Relaxed point defects in SiGa2S2 (R3m)

Each is one defect in a periodic cell, named by the atoms that it adds and removes. Nearby atoms may have rearranged, and its site needn't be the most stable one. Unless it was free, the lattice is the bulk crystal's, which may come from another functional.

Ga in place of one S atom (Ga29S27Si14, charge +3), relaxed in r2SCAN+rVV10:
70
Lattice="-7.2966 -6.319 0 1.8241 -9.4786 0 -3.6483 -2.1063 18.5789" pbc="T T T"
Si -5.484 -7.374 0.35
Si 0.016 -10.535 0.365
Si 0.005 -4.191 0.383
Si -5.466 -13.689 0.459
Si -3.648 -10.522 0.46
Si -1.827 -7.362 0.463
Si -3.647 -4.205 0.454
Ga -0.231 -10.408 2.73
Ga -5.236 -7.228 2.706
Ga -5.453 -13.737 2.849
Ga -3.696 -10.515 2.848
Ga 0.014 -4.462 2.752
Ga -3.621 -4.172 2.842
Ga -1.833 -7.355 2.862
S -5.479 -11.599 3.928
S -1.843 -11.56 3.916
S -3.689 -8.399 3.925
S -0.009 -8.44 3.914
S -5.444 -5.289 3.916
S -1.823 -5.237 3.926
Ga -7.318 -8.47 5.187
S -5.506 -13.692 6.939
S -3.639 -10.567 6.944
S -1.851 -7.402 6.948
S -7.319 -10.459 7.003
S -5.589 -7.456 6.998
S -3.691 -4.254 6.95
S -1.745 -1.13 7.003
Ga -7.306 -14.722 8.011
Ga -5.456 -11.59 8.007
Ga -1.848 -11.644 8.014
Ga -3.648 -8.48 8.009
Ga -5.533 -5.26 8.008
Ga -1.888 -5.3 8.01
Ga -7.316 -8.447 8.283
Ga -7.327 -14.785 10.462
Ga -5.51 -11.598 10.461
Ga -1.84 -11.599 10.464
Ga -3.688 -8.438 10.461
Ga -5.509 -5.296 10.461
Ga -1.833 -5.273 10.459
Ga -7.318 -8.443 10.687
S -5.508 -13.718 11.468
S -3.678 -10.556 11.466
S -1.85 -7.392 11.458
S -3.675 -4.242 11.459
S -7.32 -10.599 11.558
S -9.185 -7.383 11.56
S -5.459 -7.371 11.558
S -7.294 -12.638 14.723
S -3.655 -12.628 14.709
S -9.105 -9.467 14.716
S -5.464 -9.475 14.726
S -1.827 -9.472 14.732
S -7.284 -6.313 14.726
S -3.644 -6.331 14.71
Ga -9.116 -13.678 15.746
Ga -5.47 -13.679 15.739
Ga -7.286 -10.527 15.734
Ga -3.646 -10.524 15.746
Ga -9.114 -7.353 15.734
Ga -5.465 -7.365 15.742
Ga -3.646 -4.207 15.678
Si -7.273 -10.53 18.144
Si -9.116 -7.338 18.142
Si -3.647 -4.204 18.083
Si -9.099 -13.687 18.158
Si -5.487 -13.686 18.151
Si -3.644 -10.496 18.162
Si -5.483 -7.364 18.156

Ga in place of one S atom (Ga29S27Si14, charge -3), loosely relaxed in r2SCAN+rVV10:
70
Lattice="-7.2966 -6.319 0 1.8241 -9.4786 0 -3.6483 -2.1063 18.5789" pbc="T T T"
Si -3.645 -4.207 0.335
Si -5.426 -13.701 0.377
Si -3.619 -10.537 0.397
Si -0.027 -10.547 0.393
Si -5.473 -7.329 0.369
Si -1.824 -7.333 0.396
Si -0.017 -4.228 0.396
Ga -3.652 -4.206 2.732
Ga -5.453 -13.693 2.769
Ga -3.645 -10.528 2.784
Ga -0.01 -10.541 2.781
Ga -5.472 -7.356 2.761
Ga -1.825 -7.357 2.782
Ga -0.003 -4.213 2.784
S -5.474 -11.581 3.845
S -7.289 -8.411 3.84
S -3.654 -8.405 3.84
S 0.008 -8.414 3.83
S -5.458 -5.253 3.843
S -1.839 -5.242 3.845
S -1.831 -11.585 3.851
S -3.658 -10.539 6.99
S -1.794 -7.351 7.05
S -5.467 -13.689 7.117
S -7.324 -10.503 7.088
S 0 -10.514 7.091
S -5.463 -7.372 7.111
S -3.67 -4.241 7.099
Ga -1.859 -11.572 8.092
Ga -5.468 -11.528 8.124
Ga -3.598 -8.459 8.121
Ga -1.827 -5.265 8.133
Ga -7.307 -14.721 8.152
Ga -7.294 -8.398 8.16
Ga -5.486 -5.271 8.184
Ga -1.885 -11.572 10.526
Ga -7.355 -14.74 10.596
Ga -5.533 -11.588 10.561
Ga -3.757 -8.464 10.555
Ga -7.337 -8.403 10.606
Ga -5.548 -5.28 10.635
Ga -1.866 -5.267 10.571
S -3.683 -10.568 11.59
S -7.346 -10.518 11.595
S -9.202 -7.382 11.606
S -1.893 -7.375 11.576
S -3.69 -4.219 11.576
S -5.537 -13.7 11.67
S -5.569 -7.362 11.718
Ga -7.241 -6.307 14.035
S -7.291 -12.585 14.717
S -3.557 -12.58 14.732
S -5.454 -9.565 14.734
S -9.151 -9.533 14.733
S -1.91 -9.436 14.718
S -3.581 -6.333 14.72
Ga -5.438 -13.867 15.543
Ga -8.966 -7.229 15.478
Ga -5.616 -7.285 15.553
Ga -9.084 -13.665 15.721
Ga -7.307 -10.517 15.724
Ga -3.639 -4.239 15.728
Ga -3.639 -10.525 15.769
Si -5.47 -13.674 18.017
Si -9.102 -7.35 17.975
Si -5.462 -7.357 18.021
Si -9.11 -13.673 18.124
Si -7.291 -10.519 18.126
Si -3.645 -4.207 18.126
Si -3.641 -10.517 18.153

Ga in place of one S atom (Ga29S27Si14, charge +2, atomic moments summing to 0.5 μB), relaxed in r2SCAN+rVV10:
70
Lattice="-7.2966 -6.319 0 1.8241 -9.4786 0 -3.6483 -2.1063 18.5789" pbc="T T T"
Si 0.011 -10.531 0.321
Si -5.487 -7.374 0.316
Si -0.004 -4.185 0.33
Si -5.469 -13.68 0.438
Si -3.643 -10.522 0.441
Si -1.828 -7.357 0.441
Si -3.656 -4.21 0.434
Ga -0.052 -10.488 2.704
Ga -5.407 -7.311 2.689
Ga 0.02 -4.313 2.712
Ga -5.47 -13.711 2.835
Ga -3.648 -10.505 2.836
Ga -1.834 -7.344 2.842
Ga -3.639 -4.2 2.826
S -5.478 -11.562 3.874
S -1.788 -11.571 3.865
S -0.008 -8.454 3.861
S -3.719 -8.38 3.872
S -5.469 -5.308 3.872
S -1.808 -5.211 3.884
Ga -7.368 -8.506 5.174
S -5.497 -13.707 6.984
S -3.644 -10.571 6.987
S -1.851 -7.401 6.986
S -3.683 -4.254 6.989
S 0.042 -10.588 7.072
S -7.315 -10.512 7.091
S -5.555 -7.446 7.055
Ga -7.312 -14.718 8.059
Ga -5.448 -11.615 8.063
Ga -1.857 -11.643 8.061
Ga -3.643 -8.479 8.053
Ga -5.514 -5.269 8.051
Ga -1.89 -5.309 8.066
Ga -7.313 -8.448 8.282
Ga -7.319 -14.768 10.508
Ga -5.486 -11.604 10.511
Ga -1.848 -11.599 10.51
Ga -3.671 -8.437 10.505
Ga -5.501 -5.289 10.504
Ga -1.845 -5.279 10.511
Ga -7.316 -8.445 10.687
S -5.497 -13.718 11.53
S -3.671 -10.547 11.533
S -1.842 -7.394 11.525
S -3.676 -4.236 11.525
S -7.313 -10.597 11.58
S -9.175 -7.382 11.582
S -5.462 -7.377 11.583
S -7.296 -12.634 14.696
S -3.663 -12.622 14.678
S -9.104 -9.466 14.682
S -5.469 -9.475 14.694
S -1.83 -9.47 14.704
S -7.289 -6.315 14.691
S -3.647 -6.334 14.676
Ga -3.65 -4.207 15.641
Ga -9.117 -13.676 15.723
Ga -5.474 -13.682 15.716
Ga -7.288 -10.524 15.717
Ga -3.651 -10.518 15.723
Ga -9.118 -7.354 15.711
Ga -5.471 -7.364 15.716
Si -3.649 -4.196 18.026
Si -9.099 -13.68 18.132
Si -5.49 -13.691 18.123
Si -7.273 -10.53 18.123
Si -3.647 -10.489 18.135
Si -5.493 -7.364 18.123
Si -9.123 -7.337 18.114

Ga in place of one S atom (Ga29S27Si14, charge -2, atomic moments summing to 0.5 μB), relaxed in r2SCAN+rVV10:
70
Lattice="-7.2966 -6.319 0 1.8241 -9.4786 0 -3.6483 -2.1063 18.5789" pbc="T T T"
Si -3.638 -4.209 0.259
Si -5.433 -13.695 0.373
Si -3.615 -10.528 0.38
Si -0.013 -10.542 0.378
Si -5.473 -7.342 0.362
Si -1.82 -7.339 0.383
Si -0.005 -4.233 0.376
Ga -3.642 -4.208 2.669
Ga -5.451 -13.687 2.759
Ga -3.637 -10.527 2.767
Ga 0.001 -10.537 2.764
Ga -5.466 -7.362 2.751
Ga -1.822 -7.36 2.768
Ga 0.004 -4.216 2.764
S -5.467 -11.575 3.828
S -1.821 -11.597 3.81
S -7.285 -8.415 3.822
S -3.647 -8.411 3.827
S 0.012 -8.413 3.814
S -5.442 -5.247 3.805
S -1.841 -5.24 3.808
S -5.494 -13.7 7.112
S -7.327 -10.521 7.106
S -3.673 -10.538 7.074
S -0.022 -10.528 7.1
S -5.501 -7.365 7.114
S -1.835 -7.371 7.098
S -3.68 -4.226 7.111
Ga -5.495 -11.57 8.144
Ga -1.855 -11.579 8.139
Ga -3.664 -8.433 8.141
Ga -1.847 -5.264 8.148
Ga -7.321 -14.741 8.16
Ga -7.322 -8.411 8.164
Ga -5.501 -5.261 8.178
Ga -7.343 -14.737 10.604
Ga -5.521 -11.572 10.585
Ga -1.876 -11.579 10.576
Ga -7.341 -8.412 10.61
Ga -3.702 -8.438 10.582
Ga -5.538 -5.273 10.625
Ga -1.873 -5.26 10.585
S -7.346 -10.528 11.615
S -3.686 -10.541 11.617
S -9.18 -7.372 11.631
S -1.871 -7.367 11.611
S -3.697 -4.219 11.61
S -5.525 -13.685 11.657
S -5.53 -7.378 11.673
Ga -7.274 -6.31 14.385
S -3.537 -12.565 14.699
S -7.295 -12.545 14.688
S -5.443 -9.585 14.687
S -9.172 -9.544 14.697
S -1.93 -9.429 14.683
S -3.549 -6.34 14.685
Ga -5.431 -13.709 15.544
Ga -5.487 -7.369 15.536
Ga -9.108 -7.316 15.512
Ga -9.058 -13.666 15.712
Ga -7.311 -10.485 15.714
Ga -3.645 -4.254 15.72
Ga -3.636 -10.521 15.76
Si -5.461 -13.653 17.998
Si -9.127 -7.367 17.977
Si -5.439 -7.372 17.992
Si -9.095 -13.675 18.107
Si -7.289 -10.511 18.108
Si -3.637 -10.515 18.137
Si -3.644 -4.214 18.111

Si in place of one S atom (Ga28S27Si15, charge -2), relaxed in r2SCAN+rVV10:
70
Lattice="-7.2966 -6.319 0 1.8241 -9.4786 0 -3.6483 -2.1063 18.5789" pbc="T T T"
Si -5.456 -13.709 0.4
Si -0.031 -10.557 0.405
Si -3.638 -10.549 0.407
Si -5.485 -7.359 0.398
Si -1.837 -7.354 0.405
Si -3.656 -4.221 0.363
Si -0.027 -4.237 0.403
Ga -5.466 -13.702 2.787
Ga -0.017 -10.552 2.792
Ga -3.652 -10.539 2.793
Ga -5.483 -7.372 2.787
Ga -1.834 -7.369 2.791
Ga -3.657 -4.219 2.757
Ga -0.012 -4.227 2.79
S -7.303 -8.428 3.85
S -3.659 -8.421 3.85
S -0.004 -8.427 3.839
S -5.481 -11.588 3.852
S -1.839 -11.595 3.858
S -5.47 -5.264 3.855
S -1.842 -5.26 3.854
S -3.65 -10.537 7.015
S -5.469 -13.703 7.07
S -7.308 -10.524 7.06
S 0.003 -10.529 7.062
S -5.478 -7.373 7.073
S -1.804 -7.375 7.053
S -3.654 -4.233 7.057
Ga -7.292 -14.743 8.125
Ga -5.469 -11.569 8.082
Ga -1.837 -11.587 8.079
Ga -7.302 -8.417 8.124
Ga -3.634 -8.434 8.08
Ga -5.473 -5.264 8.13
Ga -1.826 -5.267 8.104
Ga -5.481 -11.568 10.516
Ga -1.84 -11.582 10.512
Ga -3.652 -8.435 10.512
Ga -1.833 -5.262 10.544
Ga -7.304 -14.743 10.567
Ga -7.304 -8.413 10.568
Ga -5.49 -5.266 10.574
S -5.487 -13.663 11.582
S -7.304 -10.533 11.571
S -3.652 -10.537 11.556
S -9.154 -7.386 11.579
S -5.461 -7.39 11.585
S -1.838 -7.372 11.57
S -3.655 -4.214 11.569
Si -7.293 -6.325 14.27
S -7.305 -12.605 14.726
S -3.601 -12.607 14.736
S -9.151 -9.525 14.736
S -5.466 -9.547 14.733
S -1.89 -9.467 14.735
S -3.61 -6.339 14.723
Ga -5.464 -13.847 15.607
Ga -9 -7.278 15.596
Ga -5.61 -7.306 15.604
Ga -9.107 -13.682 15.732
Ga -7.311 -10.526 15.736
Ga -3.651 -4.237 15.735
Ga -3.654 -10.534 15.77
Si -9.126 -7.373 18.041
Si -5.476 -7.372 18.047
Si -9.124 -13.688 18.133
Si -5.481 -13.687 18.05
Si -7.305 -10.532 18.136
Si -3.657 -4.218 18.134
Si -3.656 -10.532 18.156

Si in place of one S atom (Ga28S27Si15, charge -1, atomic moments summing to 0.4 μB), relaxed in r2SCAN+rVV10:
70
Lattice="-7.2966 -6.319 0 1.8241 -9.4786 0 -3.6483 -2.1063 18.5789" pbc="T T T"
Si -3.654 -4.223 0.313
Si -5.463 -13.703 0.396
Si -3.642 -10.539 0.395
Si -0.019 -10.55 0.395
Si -5.485 -7.369 0.389
Si -1.835 -7.364 0.397
Si -0.015 -4.237 0.391
Ga -3.655 -4.224 2.719
Ga -5.471 -13.7 2.784
Ga -3.654 -10.532 2.785
Ga -0.013 -10.549 2.783
Ga -5.482 -7.379 2.78
Ga -1.834 -7.374 2.785
Ga -0.007 -4.228 2.781
S -5.478 -11.586 3.836
S -1.839 -11.602 3.819
S -7.303 -8.431 3.832
S -3.657 -8.421 3.84
S -0.005 -8.429 3.827
S -5.465 -5.264 3.82
S -1.844 -5.259 3.82
S -5.474 -13.695 7.067
S -7.302 -10.532 7.072
S -3.649 -10.535 7.066
S -0.005 -10.534 7.065
S -5.481 -7.374 7.068
S -1.823 -7.379 7.074
S -3.656 -4.221 7.071
Ga -7.294 -14.744 8.114
Ga -5.475 -11.58 8.108
Ga -1.827 -11.585 8.109
Ga -7.304 -8.418 8.113
Ga -3.655 -8.422 8.108
Ga -5.479 -5.264 8.117
Ga -1.83 -5.264 8.113
Ga -5.482 -11.569 10.548
Ga -1.843 -11.588 10.549
Ga -3.649 -8.427 10.549
Ga -7.311 -14.744 10.555
Ga -7.302 -8.422 10.554
Ga -5.48 -5.257 10.557
Ga -1.832 -5.263 10.553
S -5.487 -13.686 11.581
S -7.307 -10.533 11.588
S -3.657 -10.534 11.587
S -9.135 -7.382 11.582
S -5.474 -7.375 11.584
S -1.832 -7.372 11.588
S -3.655 -4.218 11.59
Si -7.299 -6.326 14.628
S -7.309 -12.581 14.687
S -3.582 -12.594 14.697
S -5.461 -9.569 14.688
S -9.17 -9.536 14.695
S -1.91 -9.455 14.692
S -3.587 -6.342 14.686
Ga -5.454 -13.679 15.621
Ga -9.152 -7.362 15.612
Ga -5.465 -7.398 15.612
Ga -9.088 -13.677 15.722
Ga -7.32 -10.51 15.723
Ga -3.657 -4.248 15.728
Ga -3.651 -10.532 15.756
Si -5.478 -13.672 18.05
Si -9.142 -7.382 18.043
Si -5.46 -7.383 18.042
Si -9.116 -13.69 18.117
Si -7.304 -10.526 18.117
Si -3.653 -10.53 18.138
Si -3.657 -4.222 18.12

S in place of one Ga atom (Ga27S29Si14, charge +1), loosely relaxed in r2SCAN+rVV10:
70
Lattice="-7.2966 -6.319 0 1.8241 -9.4786 0 -3.6483 -2.1063 18.5789" pbc="T T T"
Si -3.639 -4.191 0.263
Si -5.492 -13.658 0.391
Si 0.008 -4.192 0.403
Si -3.689 -10.512 0.517
Si 0.043 -10.509 0.515
Si -5.492 -7.424 0.456
Si -1.808 -7.415 0.477
S -3.633 -5.187 2.314
Ga -5.512 -13.582 2.761
Ga 0.025 -4.129 2.784
Ga -0.067 -10.563 2.918
Ga -3.595 -10.547 2.918
Ga -5.507 -7.489 2.856
Ga -1.753 -7.504 2.88
S -5.288 -5.195 3.653
S -1.974 -5.235 3.701
S -5.54 -11.551 3.889
S -1.845 -11.568 3.86
S -7.323 -8.432 3.945
S -3.637 -8.403 3.911
S 0.128 -8.417 3.92
S -5.468 -13.695 7.029
S -7.321 -10.536 7.026
S -3.668 -10.528 7.028
S -0.016 -10.526 7.028
S -5.489 -7.36 7.025
S -1.832 -7.366 7.022
S -3.656 -4.213 7.026
Ga -7.304 -14.734 8.067
Ga -5.487 -11.577 8.068
Ga -1.842 -11.578 8.062
Ga -7.316 -8.413 8.065
Ga -3.663 -8.415 8.062
Ga -5.47 -5.252 8.082
Ga -1.844 -5.26 8.08
Ga -7.309 -14.728 10.507
Ga -5.487 -11.575 10.51
Ga -1.837 -11.579 10.504
Ga -7.31 -8.417 10.507
Ga -3.661 -8.413 10.506
Ga -5.486 -5.252 10.519
Ga -1.843 -5.256 10.516
S -3.66 -10.527 11.546
S -9.134 -7.365 11.541
S -5.487 -7.369 11.548
S -5.489 -13.685 11.555
S -7.311 -10.529 11.55
S -1.838 -7.368 11.554
S -3.664 -4.207 11.562
S -3.67 -12.651 14.71
S -7.272 -12.636 14.723
S -9.106 -9.485 14.726
S -5.471 -9.487 14.707
S -1.813 -9.484 14.731
S -3.645 -6.324 14.707
S -7.289 -6.313 14.755
Ga -9.105 -13.672 15.725
Ga -3.649 -10.539 15.732
Ga -9.113 -7.378 15.743
Ga -5.458 -7.385 15.724
Ga -3.66 -4.202 15.72
Ga -5.47 -13.682 15.79
Ga -7.282 -10.533 15.762
Si -9.103 -13.654 18.113
Si -3.646 -10.544 18.125
Si -5.426 -7.419 18.143
Si -3.671 -4.193 18.108
Si -5.47 -13.585 18.222
Si -7.29 -10.529 18.163
Si -9.159 -7.41 18.168

S in place of one Ga atom (Ga27S29Si14, charge -1), loosely relaxed in r2SCAN+rVV10:
70
Lattice="-7.2966 -6.319 0 1.8241 -9.4786 0 -3.6483 -2.1063 18.5789" pbc="T T T"
Si -3.829 -4.297 0.225
Si -5.533 -13.686 0.353
Si -5.538 -7.406 0.395
Si -0.037 -10.563 0.475
Si -3.702 -10.52 0.473
Si -1.855 -7.367 0.535
Si -0.081 -4.239 0.524
S -3.651 -4.822 2.313
Ga -5.447 -13.58 2.727
Ga -5.474 -7.403 2.779
Ga -0.012 -10.569 2.882
Ga -3.486 -10.48 2.869
Ga -1.709 -7.261 2.964
Ga 0.018 -4.284 2.962
S -5.313 -5.164 3.549
S -5.311 -11.54 3.823
S 0.204 -8.45 3.822
S -3.632 -8.323 3.832
S -7.254 -8.422 3.864
S -1.781 -11.375 3.985
S -1.353 -5.467 4.27
S -5.455 -13.69 7.027
S -3.646 -10.528 7.028
S 0.019 -10.53 7.032
S -5.464 -7.361 7.033
S -1.819 -7.394 7.046
S -3.644 -4.216 7.014
S -7.273 -10.515 7.057
Ga -1.816 -11.581 8.042
Ga -1.817 -5.262 8.044
Ga -7.278 -14.742 8.065
Ga -5.456 -11.578 8.071
Ga -7.285 -8.406 8.078
Ga -3.647 -8.424 8.072
Ga -5.458 -5.252 8.073
Ga -7.294 -14.736 10.503
Ga -5.469 -11.584 10.507
Ga -1.825 -11.582 10.488
Ga -7.291 -8.411 10.512
Ga -3.655 -8.421 10.509
Ga -5.47 -5.258 10.511
Ga -1.823 -5.257 10.489
S -7.295 -10.533 11.54
S -3.644 -10.536 11.545
S -9.127 -7.373 11.544
S -1.824 -7.367 11.539
S -3.644 -4.211 11.543
S -5.473 -13.693 11.555
S -5.47 -7.367 11.561
S -3.695 -12.661 14.723
S -7.334 -12.644 14.731
S -9.169 -9.545 14.679
S -5.525 -9.497 14.694
S -1.923 -9.468 14.677
S -7.337 -6.336 14.699
S -3.708 -6.343 14.685
Ga -9.211 -7.403 15.624
Ga -9.179 -13.676 15.76
Ga -5.521 -13.707 15.781
Ga -7.326 -10.529 15.784
Ga -3.714 -10.542 15.77
Ga -5.513 -7.395 15.75
Ga -3.702 -4.248 15.761
Si -9.283 -7.454 17.983
Si -5.515 -7.396 18.147
Si -9.188 -13.65 18.153
Si -5.535 -13.683 18.178
Si -3.732 -10.551 18.162
Si -7.307 -10.516 18.181
Si -3.713 -4.261 18.153

S in place of one Ga atom (Ga27S29Si14, charge -3), loosely relaxed in r2SCAN+rVV10:
70
Lattice="-7.2966 -6.319 0 1.8241 -9.4786 0 -3.6483 -2.1063 18.5789" pbc="T T T"
Si -5.485 -13.726 0.323
Si -3.644 -10.534 0.315
Si -1.847 -7.369 0.329
Si -3.664 -4.185 0.325
Si -0.004 -4.199 0.392
Si -5.416 -7.353 0.529
Si -0.074 -10.502 0.581
Ga -5.482 -13.689 2.73
Ga -3.655 -10.52 2.727
Ga -1.85 -7.358 2.732
Ga -3.672 -4.175 2.729
Ga -0.023 -4.182 2.772
Ga -0.071 -10.479 2.925
Ga -5.436 -7.338 2.883
S -5.484 -11.566 3.803
S -1.866 -5.239 3.812
S -1.896 -11.585 3.901
S -7.308 -8.396 3.893
S -3.616 -8.439 3.885
S -0.014 -8.33 3.89
S -5.481 -5.199 3.873
S -5.447 -13.694 7.079
S -7.276 -10.539 7.1
S -3.631 -10.526 7.095
S 0.017 -10.549 7.078
S -5.469 -7.374 7.097
S -1.823 -7.358 7.07
S -3.63 -4.212 7.1
Ga -7.293 -14.739 8.095
Ga -5.448 -11.588 8.147
Ga -1.81 -11.576 8.146
Ga -3.634 -8.409 8.141
Ga -5.456 -5.26 8.149
Ga -7.287 -8.429 8.157
Ga -1.808 -5.26 8.154
Ga -7.309 -14.746 10.52
Ga -5.452 -11.594 10.585
Ga -1.822 -11.586 10.586
Ga -7.299 -8.433 10.605
Ga -3.642 -8.401 10.578
Ga -5.466 -5.266 10.59
Ga -1.823 -5.26 10.596
S -5.497 -13.719 11.566
S -7.272 -10.558 11.607
S -3.633 -10.507 11.589
S -9.122 -7.356 11.588
S -5.475 -7.379 11.612
S -1.803 -7.38 11.597
S -3.65 -4.214 11.628
S -4.106 -12.448 14.187
S -8.773 -9.352 14.287
S -3.636 -6.518 14.531
S -7.396 -12.69 14.74
S -7.264 -6.299 14.747
S -1.782 -9.612 14.759
S -5.4 -9.506 14.788
Ga -5.392 -13.614 15.599
Ga -7.344 -10.491 15.586
Ga -9.087 -7.59 15.65
Ga -5.392 -7.357 15.642
Ga -9.237 -13.735 15.658
Ga -3.571 -10.827 15.674
S -3.83 -3.69 16.353
Si -5.422 -13.639 18.041
Si -7.343 -10.51 18.035
Si -9.143 -13.697 18.07
Si -3.677 -10.586 18.083
Si -9.105 -7.42 18.066
Si -5.464 -7.34 18.064
Si -3.669 -4.104 18.347

S in place of one Ga atom (Ga27S29Si14, charge -2, atomic moments summing to 0.6 μB), relaxed in r2SCAN+rVV10:
70
Lattice="-7.2966 -6.319 0 1.8241 -9.4786 0 -3.6483 -2.1063 18.5789" pbc="T T T"
Si -5.475 -13.718 0.337
Si -3.633 -10.547 0.35
Si -1.811 -7.364 0.355
Si -3.633 -4.185 0.365
Si 0.013 -4.225 0.389
Si -0.034 -10.505 0.495
Si -5.385 -7.334 0.524
Ga -5.475 -13.695 2.739
Ga -3.641 -10.529 2.752
Ga -1.821 -7.365 2.754
Ga -3.649 -4.182 2.761
Ga -0.006 -4.195 2.775
Ga -0.031 -10.505 2.864
Ga -5.433 -7.346 2.882
S -5.472 -11.577 3.805
S -1.839 -5.249 3.823
S -1.854 -11.576 3.881
S -7.296 -8.407 3.873
S -3.607 -8.435 3.872
S 0.007 -8.375 3.865
S -5.47 -5.209 3.863
S -5.461 -13.693 7.079
S -7.288 -10.543 7.081
S -3.642 -10.534 7.091
S 0.003 -10.549 7.063
S -5.473 -7.373 7.08
S -1.824 -7.369 7.066
S -3.639 -4.221 7.081
Ga -7.297 -14.749 8.096
Ga -5.466 -11.584 8.139
Ga -1.817 -11.588 8.129
Ga -7.296 -8.429 8.125
Ga -3.642 -8.413 8.127
Ga -5.465 -5.262 8.134
Ga -1.817 -5.265 8.134
Ga -7.308 -14.751 10.528
Ga -5.467 -11.585 10.58
Ga -1.827 -11.591 10.568
Ga -7.298 -8.428 10.565
Ga -3.645 -8.404 10.565
Ga -5.474 -5.268 10.573
Ga -1.826 -5.262 10.575
S -5.498 -13.713 11.566
S -7.293 -10.541 11.599
S -3.641 -10.513 11.578
S -9.122 -7.375 11.58
S -5.482 -7.381 11.594
S -1.811 -7.38 11.587
S -3.654 -4.22 11.606
S -4.077 -12.455 14.286
S -3.65 -6.517 14.536
S -8.97 -9.445 14.571
S -7.41 -12.674 14.732
S -1.795 -9.588 14.741
S -5.497 -9.464 14.733
S -7.289 -6.295 14.711
Ga -5.456 -13.615 15.614
Ga -3.662 -10.693 15.635
Ga -5.412 -7.332 15.645
Ga -9.247 -13.728 15.66
Ga -7.321 -10.527 15.677
Ga -9.077 -7.472 15.703
S -3.757 -3.672 16.301
Si -5.428 -13.659 18.048
Si -9.119 -13.7 18.067
Si -3.656 -10.561 18.053
Si -7.299 -10.524 18.093
Si -9.085 -7.385 18.102
Si -5.46 -7.347 18.063
Si -3.599 -4.137 18.324

S in place of one Si atom (Ga28S29Si13, charge +2), loosely relaxed in r2SCAN+rVV10:
70
Lattice="-7.2966 -6.319 0 1.8241 -9.4786 0 -3.6483 -2.1063 18.5789" pbc="T T T"
S -3.649 -4.232 0.429
Si -5.461 -13.703 0.457
Si -3.709 -10.599 0.457
Si -0.004 -10.547 0.457
Si -5.399 -7.411 0.451
Si -1.837 -7.39 0.458
Si -0.013 -4.168 0.451
Ga -5.511 -13.675 2.85
Ga 0.045 -10.528 2.848
Ga -5.451 -7.437 2.847
Ga 0.029 -4.193 2.847
Ga -3.694 -10.54 2.853
Ga -1.829 -7.439 2.851
Ga -3.651 -4.227 3.071
S -1.823 -11.574 3.83
S -5.49 -5.289 3.829
S -1.809 -5.286 3.828
S -5.49 -11.589 3.901
S -3.64 -8.452 3.903
S -7.283 -8.424 3.894
S 0.003 -8.436 3.889
S -5.47 -13.702 7.026
S -7.298 -10.54 7.025
S -3.648 -10.542 7.024
S -0.003 -10.539 7.022
S -5.473 -7.379 7.024
S -1.824 -7.379 7.024
S -3.646 -4.22 7.021
Ga -7.297 -14.746 8.07
Ga -5.474 -11.587 8.071
Ga -1.825 -11.586 8.071
Ga -7.299 -8.425 8.069
Ga -3.648 -8.428 8.068
Ga -5.469 -5.267 8.072
Ga -1.824 -5.267 8.073
Ga -7.3 -14.742 10.51
Ga -5.474 -11.582 10.512
Ga -1.828 -11.585 10.512
Ga -7.299 -8.422 10.51
Ga -3.651 -8.425 10.509
Ga -5.471 -5.263 10.512
Ga -1.828 -5.263 10.514
S -5.475 -13.696 11.551
S -7.299 -10.536 11.554
S -3.65 -10.536 11.555
S -9.124 -7.376 11.55
S -5.474 -7.376 11.551
S -1.828 -7.376 11.554
S -3.651 -4.217 11.56
S -7.292 -12.661 14.7
S -3.663 -12.656 14.709
S -9.112 -9.48 14.709
S -5.464 -9.473 14.703
S -1.809 -9.507 14.709
S -7.29 -6.332 14.671
S -3.66 -6.33 14.703
Ga -9.127 -13.703 15.696
Ga -5.479 -13.723 15.698
Ga -7.285 -10.542 15.696
Ga -3.648 -10.539 15.709
Ga -9.09 -7.367 15.699
Ga -5.489 -7.363 15.699
Ga -3.648 -4.213 15.706
Si -9.184 -13.718 18.095
Si -5.492 -13.677 18.134
Si -7.25 -10.595 18.094
Si -3.643 -10.532 18.112
Si -9.101 -7.393 18.136
Si -5.464 -7.373 18.135
Si -3.629 -4.163 18.105

S in place of one Si atom (Ga28S29Si13, charge -2), loosely relaxed in r2SCAN+rVV10:
70
Lattice="-7.2966 -6.319 0 1.8241 -9.4786 0 -3.6483 -2.1063 18.5789" pbc="T T T"
Si -5.267 -13.786 0.308
Si -3.61 -10.68 0.316
Si -0.194 -10.679 0.293
Si -1.751 -7.34 0.349
Si -5.455 -7.238 0.307
Si -0.121 -4.215 0.411
S -3.585 -4.73 1.281
Ga -5.322 -13.734 2.728
Ga -3.562 -10.608 2.717
Ga 0.035 -10.606 2.692
Ga -1.729 -7.382 2.743
Ga -5.404 -7.321 2.7
Ga 0.077 -4.241 2.805
Ga -3.438 -4.296 3.494
S 0.117 -8.488 3.728
S -3.596 -8.442 3.716
S -5.375 -11.623 3.795
S -7.251 -8.434 3.785
S -1.761 -11.492 3.972
S -5.476 -5.339 4.02
S -1.513 -5.445 4.1
S -5.458 -13.682 7.033
S -7.271 -10.516 7.037
S -3.634 -10.52 7.024
S 0.028 -10.524 7.028
S -5.454 -7.373 7.033
S -1.808 -7.374 7.042
S -3.624 -4.2 7.043
Ga -7.281 -14.74 8.075
Ga -5.455 -11.573 8.074
Ga -1.811 -11.552 8.071
Ga -7.282 -8.411 8.083
Ga -3.637 -8.417 8.08
Ga -5.466 -5.261 8.071
Ga -1.797 -5.258 8.075
Ga -7.302 -14.734 10.512
Ga -5.473 -11.575 10.508
Ga -1.833 -11.582 10.509
Ga -7.297 -8.41 10.519
Ga -3.655 -8.414 10.514
Ga -5.479 -5.256 10.511
Ga -1.818 -5.248 10.513
S -5.475 -13.681 11.545
S -3.649 -10.525 11.546
S -9.128 -7.367 11.543
S -1.828 -7.359 11.543
S -3.649 -4.214 11.546
S -7.288 -10.523 11.553
S -5.471 -7.363 11.555
S -1.967 -9.403 14.588
S -7.41 -6.265 14.558
S -7.449 -12.58 14.658
S -3.705 -12.588 14.651
S -9.194 -9.513 14.656
S -5.576 -9.405 14.82
S -3.804 -6.3 14.753
Ga -9.241 -13.67 15.73
Ga -5.585 -13.61 15.692
Ga -3.691 -10.492 15.731
Ga -9.253 -7.349 15.65
Ga -3.737 -4.173 15.747
Ga -7.398 -10.513 15.795
Ga -5.726 -7.233 15.816
Si -5.593 -14.124 18.009
Si -8.728 -7.167 17.976
Si -9.233 -13.724 18.137
Si -3.565 -10.6 18.121
Si -3.657 -4.164 18.143
Si -7.28 -10.584 18.201
Si -5.77 -7.25 18.255
